Relaxed structures: Pbca HfO2(010) on P-1 HfZrO4(001) [baddeleyite (001)]

1 cell of HfO2(010) on 1 of HfZrO4(001), with [100] along [100]; the film is strained by +1.6% and −0.4% in the plane and −0.4% along its normal. The learned potential PET-MAD placed the film on the substrate, for up to three pairs of terminations. DFT then relaxed up to 6 Å on each side of the interface, with the rest of the substrate held and the rest of the film rigid, and the same atoms of each slab alone.

The strained slab of Pbca HfO2(010) alone (16 Hf and 32 O atoms), relaxed in r2SCAN+rVV10:
48
Lattice="5.1182 0 0 0.0125 5.1936 0 0 0 33.6" pbc="T T F"
O 3.069 4.889 7.248
O 0.509 3.936 7.251
Hf 1.415 0.173 8.241
Hf 3.983 3.458 8.242
O 0.092 1.712 9.049
O 2.652 1.92 9.05
O 0.027 4.429 9.669
O 2.587 4.396 9.669
Hf 3.883 0.75 10.486
Hf 1.329 2.883 10.486
O 1.984 1.175 11.434
O 4.546 2.457 11.433
O 1.962 3.756 12.24
O 4.524 5.07 12.241
Hf 1.307 0.328 13.176
Hf 3.874 3.305 13.176
O 2.63 1.754 14.082
O 0.072 1.879 14.081
O 0.056 4.354 14.554
O 2.615 4.471 14.554
Hf 3.925 0.706 15.459
Hf 1.371 2.926 15.459
O 0.719 1.165 16.395
O 3.279 2.468 16.397
O 0.724 3.762 17.203
O 3.286 5.065 17.202
Hf 1.364 0.328 18.138
Hf 3.931 3.304 18.14
O 0.048 1.756 19.044
O 2.607 1.877 19.045
O 2.636 4.351 19.516
O 0.077 4.474 19.517
Hf 3.866 0.706 20.423
Hf 1.313 2.926 20.422
O 1.963 1.159 21.365
O 4.525 2.471 21.363
O 1.995 3.771 22.169
O 4.556 5.052 22.171
Hf 1.323 0.283 23.115
Hf 3.89 3.35 23.114
O 0.023 1.83 23.936
O 2.583 1.802 23.937
O 0.099 4.313 24.566
O 2.657 4.513 24.566
Hf 3.982 0.86 25.355
Hf 1.426 2.769 25.356
O 0.473 1.375 26.379
O 3.031 2.25 26.386

The interface (24 Hf, 64 O and 8 Zr atoms), relaxed in r2SCAN+rVV10:
96
Lattice="5.1182 0 0 0.0125 5.1936 0 0 0 53.76" pbc="T T F"
O 2.811 3.72 6.655
O 5.106 1.075 6.998
Zr 1.569 5.01 7.551
Hf 3.939 2.479 7.832
O 0.357 3.677 8.314
O 2.361 1.356 8.721
O 2.75 3.999 9.225
O 4.689 1.725 9.761
Hf 1.266 2.856 10.136
Zr 3.507 0.26 10.518
O 0.067 4.308 10.882
O 1.918 1.36 11.477
O 2.393 3.861 11.787
O 4.216 0.894 12.473
Zr 0.838 4.999 12.748
Hf 3.048 2.41 13.176
O 4.775 3.48 13.453
O 1.483 1.296 14.157
O 1.979 3.943 14.373
O 3.805 1.758 15.076
Hf 0.415 2.828 15.353
Zr 2.624 0.239 15.781
O 4.364 4.344 16.056
O 1.045 1.368 16.769
O 1.555 3.859 16.985
O 3.354 0.883 17.697
Zr 5.094 4.988 17.972
Hf 2.185 2.399 18.4
O 3.913 3.469 18.677
O 0.621 1.284 19.381
O 1.117 3.932 19.597
O 2.943 1.747 20.3
Hf 4.67 2.817 20.577
Zr 1.762 0.228 21.005
O 3.502 4.333 21.28
O 0.192 1.36 21.998
O 0.68 3.862 22.254
O 2.555 0.956 22.83
Zr 4.223 4.982 23.226
Hf 1.315 2.354 23.631
O 2.964 3.573 24.002
O 4.929 1.229 24.607
O 0.237 3.889 24.947
O 2.267 1.466 25.331
Hf 3.761 2.725 25.791
Zr 1.022 0.198 26.317
O 2.56 3.911 26.905
O 5.09 2.035 27.105
O 2.224 0.997 27.953
O 4.97 4.89 27.956
Hf 3.073 4.552 28.832
Hf 0.488 1.564 29
O 4.281 2.977 29.829
O 1.741 3.122 29.77
O 1.736 0.395 30.334
O 4.268 0.488 30.27
Hf 2.985 1.942 31.202
Hf 0.432 4.166 31.193
O 1.079 2.404 32.123
O 3.644 3.698 32.147
O 3.644 1.103 32.935
O 1.08 4.996 32.945
Hf 0.429 1.563 33.88
Hf 2.996 4.541 33.88
O 1.752 2.99 34.786
O 4.312 3.114 34.786
O 4.284 0.396 35.258
O 1.725 0.513 35.258
Hf 3.047 1.942 36.163
Hf 0.493 4.162 36.164
O 4.959 2.401 37.099
O 2.401 3.704 37.102
O 2.396 1.107 37.906
O 4.964 4.997 37.908
Hf 0.486 1.564 38.843
Hf 3.053 4.539 38.844
O 4.289 2.991 39.749
O 1.729 3.112 39.749
O 1.746 0.394 40.221
O 4.304 0.516 40.222
Hf 2.988 1.942 41.127
Hf 0.435 4.162 41.127
O 1.085 2.395 42.069
O 3.647 3.707 42.067
O 3.666 1.094 42.876
O 1.117 5.007 42.873
Hf 0.445 1.518 43.82
Hf 3.012 4.586 43.819
O 1.705 3.037 44.641
O 4.263 3.066 44.641
O 4.327 0.355 45.271
O 1.766 0.555 45.27
Hf 3.104 2.096 46.06
Hf 0.548 4.005 46.06
O 4.713 2.611 47.084
O 2.153 3.486 47.09
